Relaxed structures from a DFT study of a neutral Sn atom on Si's site in clean Si(001)-2×1, strained by −1.5% in its plane

They can include metastable forms and reference structures, such as a clean host or a free molecule. Learned potentials proposed many of the starting structures, and made any amorphous part.

A slab (H32Si223Sn), relaxed in r2SCAN+rVV10 with the first 64 atoms held:
256
Lattice="15.1441 0 0 0 15.1441 0 0 0 32.5" pbc="T T F"
H 1.122 1.893 6
H 2.664 1.893 6
H 4.908 1.893 6
H 6.45 1.893 6
H 8.694 1.893 6
H 10.236 1.893 6
H 12.48 1.893 6
H 14.022 1.893 6
H 1.122 5.679 6
H 2.664 5.679 6
H 4.908 5.679 6
H 6.45 5.679 6
H 8.694 5.679 6
H 10.236 5.679 6
H 12.48 5.679 6
H 14.022 5.679 6
H 1.122 9.465 6
H 2.664 9.465 6
H 4.908 9.465 6
H 6.45 9.465 6
H 8.694 9.465 6
H 10.236 9.465 6
H 12.48 9.465 6
H 14.022 9.465 6
H 1.122 13.251 6
H 2.664 13.251 6
H 4.908 13.251 6
H 6.45 13.251 6
H 8.694 13.251 6
H 10.236 13.251 6
H 12.48 13.251 6
H 14.022 13.251 6
Si 0 1.893 6.98
Si 3.786 1.893 6.98
Si 7.572 1.893 6.98
Si 11.358 1.893 6.98
Si 0 5.679 6.98
Si 3.786 5.679 6.98
Si 7.572 5.679 6.98
Si 11.358 5.679 6.98
Si 0 9.465 6.98
Si 3.786 9.465 6.98
Si 7.572 9.465 6.98
Si 11.358 9.465 6.98
Si 0 13.251 6.98
Si 3.786 13.251 6.98
Si 7.572 13.251 6.98
Si 11.358 13.251 6.98
Si 0 0 8.354
Si 3.786 0 8.354
Si 7.572 0 8.354
Si 11.358 0 8.354
Si 0 3.786 8.354
Si 3.786 3.786 8.354
Si 7.572 3.786 8.354
Si 11.358 3.786 8.354
Si 0 7.572 8.354
Si 3.786 7.572 8.354
Si 7.572 7.572 8.354
Si 11.358 7.572 8.354
Si 0 11.358 8.354
Si 3.786 11.358 8.354
Si 7.572 11.358 8.354
Si 11.358 11.358 8.354
Si 1.893 0 9.723
Si 5.679 0 9.73
Si 9.465 0 9.723
Si 13.251 0 9.73
Si 1.893 3.786 9.723
Si 5.679 3.786 9.729
Si 9.465 3.786 9.722
Si 13.251 3.786 9.729
Si 1.893 7.572 9.722
Si 5.679 7.572 9.729
Si 9.465 7.572 9.722
Si 13.251 7.572 9.729
Si 1.893 11.358 9.723
Si 5.679 11.358 9.729
Si 9.465 11.358 9.722
Si 13.251 11.358 9.729
Si 1.893 1.893 11.094
Si 5.679 1.894 11.106
Si 9.465 1.893 11.093
Si 13.251 1.894 11.106
Si 1.893 5.679 11.093
Si 5.679 5.679 11.106
Si 9.465 5.679 11.092
Si 13.251 5.679 11.106
Si 1.893 9.465 11.093
Si 5.679 9.465 11.106
Si 9.465 9.465 11.092
Si 13.251 9.465 11.106
Si 1.893 13.251 11.094
Si 5.679 13.251 11.106
Si 9.465 13.251 11.092
Si 13.251 13.25 11.106
Si 0.007 1.894 12.473
Si 3.779 1.894 12.474
Si 7.58 1.893 12.473
Si 11.35 1.894 12.473
Si 0.008 5.68 12.473
Si 3.778 5.68 12.473
Si 7.58 5.679 12.473
Si 11.349 5.68 12.473
Si 0.007 9.464 12.472
Si 3.779 9.465 12.473
Si 7.58 9.464 12.473
Si 11.35 9.465 12.473
Si 0.007 13.249 12.473
Si 3.779 13.251 12.474
Si 7.58 13.25 12.474
Si 11.349 13.251 12.474
Si 0.007 0 13.845
Si 3.772 0 13.848
Si 7.581 0 13.847
Si 11.34 0 13.847
Si 0.016 3.788 13.848
Si 3.778 3.787 13.848
Si 7.59 3.787 13.848
Si 11.348 3.787 13.848
Si 0.008 7.572 13.848
Si 3.77 7.572 13.848
Si 7.581 7.572 13.848
Si 11.34 7.572 13.848
Si 0.016 11.355 13.848
Si 3.778 11.357 13.848
Si 7.59 11.357 13.848
Si 11.348 11.357 13.848
Si 1.888 0 15.241
Si 5.677 0 15.198
Si 9.46 0 15.248
Si 13.245 0 15.194
Si 1.898 3.788 15.247
Si 5.685 3.788 15.196
Si 9.47 3.788 15.249
Si 13.255 3.789 15.196
Si 1.888 7.572 15.247
Si 5.675 7.572 15.197
Si 9.46 7.572 15.25
Si 13.245 7.572 15.196
Si 1.898 11.356 15.247
Si 5.685 11.356 15.196
Si 9.47 11.356 15.249
Si 13.255 11.355 15.196
Si 1.892 1.892 16.625
Si 5.683 1.896 16.561
Si 9.465 1.893 16.632
Si 13.251 1.894 16.557
Si 1.893 5.681 16.634
Si 5.681 5.68 16.562
Si 9.464 5.68 16.637
Si 13.248 5.682 16.562
Si 1.893 9.463 16.634
Si 5.681 9.464 16.563
Si 9.464 9.464 16.637
Si 13.248 9.462 16.563
Si 5.683 13.248 16.56
Si 13.251 13.25 16.556
Si 1.892 13.252 16.625
Si 9.465 13.251 16.632
Si 3.821 1.891 17.962
Si 7.538 1.899 17.974
Si 11.395 1.894 17.968
Si 15.108 1.893 17.965
Si 3.825 5.682 17.972
Si 7.535 5.681 17.977
Si 11.393 5.684 17.977
Si 15.106 5.68 17.969
Si 3.824 9.461 17.972
Si 7.535 9.464 17.977
Si 11.393 9.459 17.977
Si 15.106 9.465 17.969
Si 7.538 13.246 17.974
Si 11.396 13.249 17.967
Si 3.821 13.252 17.962
Si 15.108 13.253 17.964
Si 3.865 0 19.336
Si 7.538 0 19.34
Si 11.445 -0.001 19.338
Si 15.111 0 19.339
Si 3.815 3.782 19.335
Si 11.392 3.786 19.344
Si 15.064 3.784 19.338
Si 15.107 7.572 19.344
Si 3.816 11.362 19.335
Si 11.392 11.357 19.344
Si 15.064 11.361 19.338
Si 7.496 3.791 19.355
Si 3.873 7.572 19.354
Si 7.539 7.572 19.355
Si 11.43 7.571 19.363
Si 7.497 11.354 19.356
Si 1.92 0.001 20.597
Si 9.497 -0.001 20.59
Si 1.865 3.786 20.598
Si 9.447 3.794 20.616
Si 1.918 7.573 20.601
Si 9.482 7.571 20.632
Si 9.447 11.349 20.617
Si 1.865 11.36 20.598
Si 5.704 0 20.818
Si 13.283 0 20.825
Si 5.639 3.78 20.821
Si 13.225 3.781 20.821
Si 5.715 7.573 20.845
Si 13.281 7.572 20.835
Si 5.64 11.364 20.821
Si 13.225 11.363 20.82
Si 1.892 1.893 21.949
Si 9.471 1.887 21.945
Si 1.888 9.467 21.95
Si 1.892 13.253 21.95
Si 9.472 13.256 21.946
Si 1.888 5.679 21.95
Si 9.462 5.677 21.991
Si 9.463 9.465 21.99
Si 5.673 1.887 22.235
Si 13.252 1.892 22.238
Si 5.665 5.664 22.243
Si 13.25 5.668 22.236
Si 5.665 9.481 22.243
Si 13.249 9.476 22.235
Si 5.673 13.257 22.236
Si 13.252 13.252 22.239
Si 3.682 1.78 23.505
Si 11.258 1.784 23.501
Si 0.101 2.003 23.503
Si 7.673 1.973 23.485
Si 7.647 5.447 23.497
Si 0.097 5.562 23.504
Si 3.675 5.79 23.506
Si 11.281 5.802 23.537
Si 11.28 9.344 23.536
Si 3.674 9.357 23.506
Si 0.097 9.578 23.502
Si 7.648 9.695 23.497
Si 0.1 13.138 23.504
Si 7.674 13.169 23.486
Si 3.682 13.366 23.506
Si 11.259 13.363 23.502
Si 8.58 -0.001 24.226
Si 2.789 3.784 24.248
Si 10.361 3.789 24.241
Si 0.983 7.57 24.245
Si 2.786 11.363 24.247
Si 10.364 11.358 24.243
Si 0.991 15.142 24.246
Sn 8.569 7.571 24.555
Si 3.202 0.001 25.004
Si 10.785 0.002 25.006
Si 8.149 3.711 25.004
Si 0.578 3.782 25.003
Si 3.196 7.573 25.002
Si 0.575 11.358 25.003
Si 8.151 11.431 25.004
Si 11.119 7.574 25.128

A slab (H32Si223Sn), relaxed in r2SCAN+rVV10 with the first 64 atoms held:
256
Lattice="15.1441 0 0 0 15.1441 0 0 0 32.5" pbc="T T F"
H 1.122 1.893 6
H 2.664 1.893 6
H 4.908 1.893 6
H 6.45 1.893 6
H 8.694 1.893 6
H 10.236 1.893 6
H 12.48 1.893 6
H 14.022 1.893 6
H 1.122 5.679 6
H 2.664 5.679 6
H 4.908 5.679 6
H 6.45 5.679 6
H 8.694 5.679 6
H 10.236 5.679 6
H 12.48 5.679 6
H 14.022 5.679 6
H 1.122 9.465 6
H 2.664 9.465 6
H 4.908 9.465 6
H 6.45 9.465 6
H 8.694 9.465 6
H 10.236 9.465 6
H 12.48 9.465 6
H 14.022 9.465 6
H 1.122 13.251 6
H 2.664 13.251 6
H 4.908 13.251 6
H 6.45 13.251 6
H 8.694 13.251 6
H 10.236 13.251 6
H 12.48 13.251 6
H 14.022 13.251 6
Si 0 1.893 6.98
Si 3.786 1.893 6.98
Si 7.572 1.893 6.98
Si 11.358 1.893 6.98
Si 0 5.679 6.98
Si 3.786 5.679 6.98
Si 7.572 5.679 6.98
Si 11.358 5.679 6.98
Si 0 9.465 6.98
Si 3.786 9.465 6.98
Si 7.572 9.465 6.98
Si 11.358 9.465 6.98
Si 0 13.251 6.98
Si 3.786 13.251 6.98
Si 7.572 13.251 6.98
Si 11.358 13.251 6.98
Si 0 0 8.354
Si 3.786 0 8.354
Si 7.572 0 8.354
Si 11.358 0 8.354
Si 0 3.786 8.354
Si 3.786 3.786 8.354
Si 7.572 3.786 8.354
Si 11.358 3.786 8.354
Si 0 7.572 8.354
Si 3.786 7.572 8.354
Si 7.572 7.572 8.354
Si 11.358 7.572 8.354
Si 0 11.358 8.354
Si 3.786 11.358 8.354
Si 7.572 11.358 8.354
Si 11.358 11.358 8.354
Si 1.893 0 9.723
Si 5.679 0 9.729
Si 9.465 0 9.722
Si 13.251 0 9.729
Si 1.893 3.786 9.723
Si 5.679 3.786 9.729
Si 9.465 3.786 9.722
Si 13.251 3.786 9.729
Si 1.893 7.572 9.723
Si 5.679 7.572 9.73
Si 9.465 7.572 9.722
Si 13.251 7.572 9.73
Si 1.893 11.359 9.723
Si 5.679 11.358 9.729
Si 9.465 11.358 9.722
Si 13.251 11.358 9.729
Si 1.893 1.892 11.094
Si 5.68 1.893 11.106
Si 9.465 1.893 11.092
Si 13.25 1.893 11.106
Si 1.893 5.679 11.093
Si 5.679 5.679 11.106
Si 9.465 5.679 11.093
Si 13.251 5.679 11.106
Si 1.893 9.465 11.093
Si 5.679 9.465 11.106
Si 9.465 9.465 11.092
Si 13.251 9.465 11.106
Si 1.893 13.252 11.094
Si 5.68 13.251 11.105
Si 9.465 13.251 11.092
Si 13.25 13.251 11.105
Si 0.006 1.892 12.473
Si 3.78 1.893 12.473
Si 7.58 1.893 12.473
Si 11.349 1.893 12.473
Si 0.007 5.679 12.473
Si 3.779 5.68 12.473
Si 7.58 5.679 12.473
Si 11.35 5.68 12.473
Si 0.007 9.465 12.473
Si 3.779 9.465 12.473
Si 7.581 9.465 12.473
Si 11.35 9.465 12.473
Si 0.006 13.251 12.473
Si 3.78 13.252 12.473
Si 7.58 13.251 12.473
Si 11.35 13.252 12.473
Si 0.011 0 13.847
Si 3.781 0 13.849
Si 7.59 0 13.847
Si 11.348 0 13.848
Si 0.008 3.785 13.847
Si 3.77 3.786 13.847
Si 7.581 3.786 13.848
Si 11.34 3.786 13.847
Si 0.016 7.572 13.847
Si 3.78 7.572 13.849
Si 7.59 7.572 13.848
Si 11.349 7.573 13.848
Si 0.008 11.358 13.847
Si 3.77 11.359 13.847
Si 7.581 11.358 13.848
Si 11.34 11.359 13.847
Si 1.896 0 15.24
Si 5.689 0 15.2
Si 9.469 0 15.249
Si 13.251 0 15.2
Si 1.888 3.786 15.245
Si 5.675 3.786 15.196
Si 9.46 3.786 15.249
Si 13.245 3.785 15.195
Si 1.898 7.572 15.246
Si 5.687 7.572 15.198
Si 9.47 7.572 15.249
Si 13.255 7.572 15.196
Si 1.888 11.358 15.245
Si 5.675 11.358 15.196
Si 9.46 11.358 15.249
Si 13.245 11.359 15.195
Si 1.891 1.89 16.625
Si 5.683 1.896 16.562
Si 9.464 1.893 16.634
Si 13.245 1.895 16.563
Si 1.895 5.679 16.629
Si 5.683 5.678 16.561
Si 9.466 5.679 16.634
Si 13.251 5.677 16.558
Si 1.895 9.465 16.63
Si 5.683 9.466 16.561
Si 9.466 9.465 16.635
Si 13.251 9.467 16.558
Si 5.683 13.249 16.562
Si 13.244 13.249 16.563
Si 1.89 13.254 16.625
Si 9.464 13.251 16.633
Si 3.819 1.89 17.962
Si 7.538 1.898 17.977
Si 11.388 1.896 17.978
Si 15.106 1.89 17.965
Si 3.825 5.678 17.968
Si 7.537 5.68 17.975
Si 11.397 5.676 17.971
Si 15.108 5.678 17.965
Si 3.825 9.466 17.968
Si 7.538 9.465 17.976
Si 11.397 9.467 17.971
Si 15.109 9.467 17.965
Si 7.538 13.247 17.977
Si 11.389 13.247 17.977
Si 3.819 13.254 17.962
Si 15.106 13.254 17.964
Si 3.814 0 19.339
Si 7.483 0 19.344
Si 11.385 -0.001 19.347
Si 15.057 0 19.342
Si 3.865 3.779 19.335
Si 15.113 3.782 19.335
Si 3.826 7.572 19.341
Si 11.398 7.571 19.339
Si 15.068 7.572 19.337
Si 3.865 11.365 19.334
Si 15.113 11.362 19.336
Si 7.547 3.791 19.357
Si 11.431 3.79 19.357
Si 7.494 7.572 19.351
Si 7.548 11.354 19.357
Si 11.431 11.354 19.357
Si 1.86 0.001 20.599
Si 9.427 -0.001 20.602
Si 1.921 3.785 20.596
Si 9.494 3.807 20.639
Si 1.87 7.573 20.595
Si 9.449 7.571 20.601
Si 9.494 11.336 20.64
Si 1.921 11.361 20.596
Si 5.64 0 20.826
Si 13.217 -0.001 20.828
Si 5.702 3.778 20.818
Si 13.287 3.779 20.82
Si 5.651 7.572 20.832
Si 13.229 7.572 20.819
Si 5.702 11.367 20.818
Si 13.287 11.365 20.82
Si 1.896 5.68 21.945
Si 1.896 9.467 21.945
Si 1.889 1.894 21.95
Si 9.456 1.89 21.962
Si 9.462 5.715 21.993
Si 9.462 9.428 21.991
Si 1.89 13.252 21.951
Si 9.456 13.252 21.965
Si 5.675 1.89 22.242
Si 13.25 1.891 22.242
Si 5.671 5.664 22.229
Si 13.267 5.673 22.223
Si 5.672 9.481 22.227
Si 13.267 9.47 22.223
Si 5.675 13.255 22.242
Si 13.25 13.252 22.243
Si 0.099 1.779 23.506
Si 7.661 1.756 23.519
Si 3.68 2.005 23.504
Si 11.256 1.998 23.508
Si 3.685 5.562 23.501
Si 11.293 5.579 23.505
Si 7.644 5.75 23.51
Si 0.107 5.79 23.498
Si 0.107 9.353 23.497
Si 7.645 9.397 23.507
Si 3.685 9.581 23.499
Si 11.292 9.564 23.504
Si 3.681 13.139 23.506
Si 11.256 13.145 23.51
Si 0.1 13.362 23.507
Si 7.659 13.39 23.522
Si 2.791 -0.001 24.247
Si 0.99 3.784 24.247
Si 8.561 3.759 24.208
Si 2.801 7.571 24.238
Si 0.993 11.358 24.245
Si 8.558 11.387 24.21
Si 10.358 0 24.258
Si 10.495 7.572 24.341
Si 0.579 -0.001 25.004
Si 8.146 0.002 25.032
Si 3.202 3.785 25.003
Si 10.767 3.79 24.983
Si 0.587 7.572 24.994
Si 3.205 11.356 25.003
Si 10.765 11.352 24.984
Sn 8.053 7.574 25.418

A slab (H32Si223Sn), relaxed in r2SCAN+rVV10 with the first 64 atoms held:
256
Lattice="15.1441 0 0 0 15.1441 0 0 0 32.5" pbc="T T F"
H 1.122 1.893 6
H 2.664 1.893 6
H 4.908 1.893 6
H 6.45 1.893 6
H 8.694 1.893 6
H 10.236 1.893 6
H 12.48 1.893 6
H 14.022 1.893 6
H 1.122 5.679 6
H 2.664 5.679 6
H 4.908 5.679 6
H 6.45 5.679 6
H 8.694 5.679 6
H 10.236 5.679 6
H 12.48 5.679 6
H 14.022 5.679 6
H 1.122 9.465 6
H 2.664 9.465 6
H 4.908 9.465 6
H 6.45 9.465 6
H 8.694 9.465 6
H 10.236 9.465 6
H 12.48 9.465 6
H 14.022 9.465 6
H 1.122 13.251 6
H 2.664 13.251 6
H 4.908 13.251 6
H 6.45 13.251 6
H 8.694 13.251 6
H 10.236 13.251 6
H 12.48 13.251 6
H 14.022 13.251 6
Si 0 1.893 6.98
Si 3.786 1.893 6.98
Si 7.572 1.893 6.98
Si 11.358 1.893 6.98
Si 0 5.679 6.98
Si 3.786 5.679 6.98
Si 7.572 5.679 6.98
Si 11.358 5.679 6.98
Si 0 9.465 6.98
Si 3.786 9.465 6.98
Si 7.572 9.465 6.98
Si 11.358 9.465 6.98
Si 0 13.251 6.98
Si 3.786 13.251 6.98
Si 7.572 13.251 6.98
Si 11.358 13.251 6.98
Si 0 0 8.354
Si 3.786 0 8.354
Si 7.572 0 8.354
Si 11.358 0 8.354
Si 0 3.786 8.354
Si 3.786 3.786 8.354
Si 7.572 3.786 8.354
Si 11.358 3.786 8.354
Si 0 7.572 8.354
Si 3.786 7.572 8.354
Si 7.572 7.572 8.354
Si 11.358 7.572 8.354
Si 0 11.358 8.354
Si 3.786 11.358 8.354
Si 7.572 11.358 8.354
Si 11.358 11.358 8.354
Si 1.894 0 9.723
Si 5.679 0 9.73
Si 9.465 0 9.722
Si 13.251 0 9.73
Si 1.893 3.786 9.722
Si 5.679 3.786 9.729
Si 9.465 3.786 9.722
Si 13.251 3.786 9.73
Si 1.893 7.572 9.723
Si 5.679 7.572 9.73
Si 9.465 7.572 9.722
Si 13.251 7.572 9.73
Si 1.893 11.358 9.723
Si 5.679 11.358 9.73
Si 9.465 11.358 9.722
Si 13.251 11.358 9.73
Si 1.894 1.893 11.092
Si 5.68 1.893 11.106
Si 9.465 1.893 11.092
Si 13.251 1.893 11.107
Si 1.893 5.679 11.093
Si 5.679 5.679 11.106
Si 9.465 5.679 11.092
Si 13.25 5.679 11.107
Si 1.894 9.465 11.093
Si 5.68 9.465 11.106
Si 9.465 9.465 11.093
Si 13.251 9.465 11.107
Si 1.894 13.251 11.093
Si 5.679 13.251 11.106
Si 9.464 13.251 11.092
Si 13.249 13.251 11.106
Si 0.009 1.893 12.472
Si 3.779 1.894 12.473
Si 7.58 1.893 12.474
Si 11.349 1.894 12.473
Si 0.008 5.679 12.473
Si 3.779 5.679 12.474
Si 7.58 5.679 12.474
Si 11.349 5.679 12.474
Si 0.009 9.465 12.473
Si 3.779 9.465 12.473
Si 7.58 9.464 12.474
Si 11.349 9.466 12.474
Si 0.007 13.251 12.471
Si 3.78 13.251 12.475
Si 7.58 13.251 12.474
Si 11.348 13.252 12.473
Si 0.009 -0.001 13.845
Si 3.772 0.002 13.848
Si 7.581 0 13.848
Si 11.338 0.001 13.847
Si 0.017 3.786 13.847
Si 3.778 3.786 13.848
Si 7.589 3.786 13.848
Si 11.347 3.787 13.848
Si 0.009 7.572 13.847
Si 3.77 7.573 13.847
Si 7.581 7.571 13.849
Si 11.339 7.573 13.848
Si 0.017 11.359 13.846
Si 3.78 11.357 13.849
Si 7.589 11.357 13.848
Si 11.347 11.359 13.848
Si 5.677 0.001 15.199
Si 9.458 0.002 15.25
Si 13.246 0.003 15.191
Si 1.898 3.785 15.247
Si 5.685 3.785 15.198
Si 13.255 3.787 15.195
Si 1.889 7.571 15.246
Si 5.674 7.572 15.197
Si 13.245 7.574 15.194
Si 1.898 11.358 15.246
Si 5.687 11.356 15.199
Si 13.255 11.36 15.193
Si 1.889 15.141 15.244
Si 9.469 3.786 15.251
Si 9.459 7.572 15.25
Si 9.468 11.357 15.251
Si 1.889 1.888 16.627
Si 5.683 1.894 16.565
Si 9.462 1.894 16.637
Si 13.246 1.894 16.558
Si 1.894 5.678 16.632
Si 5.679 5.678 16.561
Si 9.463 5.68 16.636
Si 13.25 5.681 16.557
Si 1.889 9.465 16.629
Si 5.682 9.463 16.564
Si 9.462 9.464 16.637
Si 13.246 9.468 16.556
Si 1.903 13.25 16.632
Si 5.683 13.251 16.562
Si 9.465 13.252 16.634
Si 13.257 13.255 16.554
Si 3.819 1.878 17.963
Si 7.536 1.899 17.984
Si 11.393 1.897 17.974
Si 15.102 1.893 17.965
Si 3.823 5.674 17.972
Si 7.532 5.679 17.975
Si 11.396 5.683 17.971
Si 15.106 5.68 17.966
Si 3.819 9.464 17.965
Si 7.535 9.461 17.981
Si 11.394 9.466 17.972
Si 15.101 9.468 17.964
Si 3.832 13.246 17.977
Si 7.536 13.251 17.976
Si 11.401 13.259 17.962
Si 15.115 13.253 17.961
Si 11.443 0.001 19.344
Si 15.12 -0.001 19.337
Si 3.807 3.768 19.332
Si 11.384 3.793 19.346
Si 15.053 3.785 19.338
Si 3.857 7.573 19.339
Si 11.435 7.574 19.35
Si 15.098 7.575 19.337
Si 3.829 11.349 19.349
Si 11.4 11.369 19.334
Si 15.072 11.363 19.335
Si 7.543 0.001 19.352
Si 7.492 3.795 19.362
Si 7.538 7.565 19.358
Si 7.494 11.358 19.351
Si 3.878 15.139 19.353
Si 9.499 0.014 20.608
Si 1.854 3.775 20.594
Si 9.441 3.825 20.624
Si 1.906 7.574 20.593
Si 9.494 7.582 20.62
Si 1.871 11.353 20.6
Si 9.45 11.381 20.595
Si 1.927 15.141 20.602
Si 5.628 3.758 20.821
Si 13.216 3.792 20.827
Si 5.694 7.578 20.825
Si 13.276 7.57 20.833
Si 5.657 11.342 20.842
Si 13.232 11.369 20.812
Si 5.72 15.14 20.845
Si 13.292 15.142 20.819
Si 9.478 1.917 21.946
Si 1.828 5.675 21.93
Si 9.488 9.492 21.939
Si 1.898 1.889 21.956
Si 9.491 5.71 21.997
Si 1.901 9.461 21.953
Si 1.901 13.246 21.951
Si 9.472 13.266 21.965
Si 13.264 1.89 22.224
Si 5.528 5.667 22.186
Si 13.268 9.481 22.22
Si 13.262 13.253 22.237
Si 5.694 1.887 22.27
Si 13.231 5.677 22.257
Si 5.696 9.449 22.269
Si 5.687 13.237 22.252
Si 3.688 1.775 23.52
Si 11.277 1.794 23.482
Si 7.716 1.924 23.514
Si 0.101 1.999 23.505
Si 0.073 5.561 23.507
Si 3.589 5.79 23.482
Si 3.687 9.34 23.515
Si 11.287 9.387 23.486
Si 0.105 9.58 23.5
Si 7.722 9.564 23.499
Si 0.109 13.135 23.502
Si 7.674 13.077 23.527
Si 3.688 13.352 23.509
Si 11.275 13.376 23.511
Si 11.266 5.804 23.555
Sn 7.534 5.474 23.771
Si 2.759 3.77 24.246
Si 0.975 7.568 24.243
Si 2.792 11.347 24.249
Si 0.993 15.14 24.25
Si 8.598 15.058 24.218
Si 10.394 3.771 24.291
Si 10.38 11.376 24.252
Si 8.666 7.642 24.378
Si 10.799 0.016 24.997
Si 0.552 3.78 25.006
Si 3.183 7.559 25.009
Si 10.9 7.634 25.033
Si 8.172 11.324 25.027
Si 0.581 11.355 25.004
Si 3.204 15.133 25.006
Si 8.267 3.483 25.241
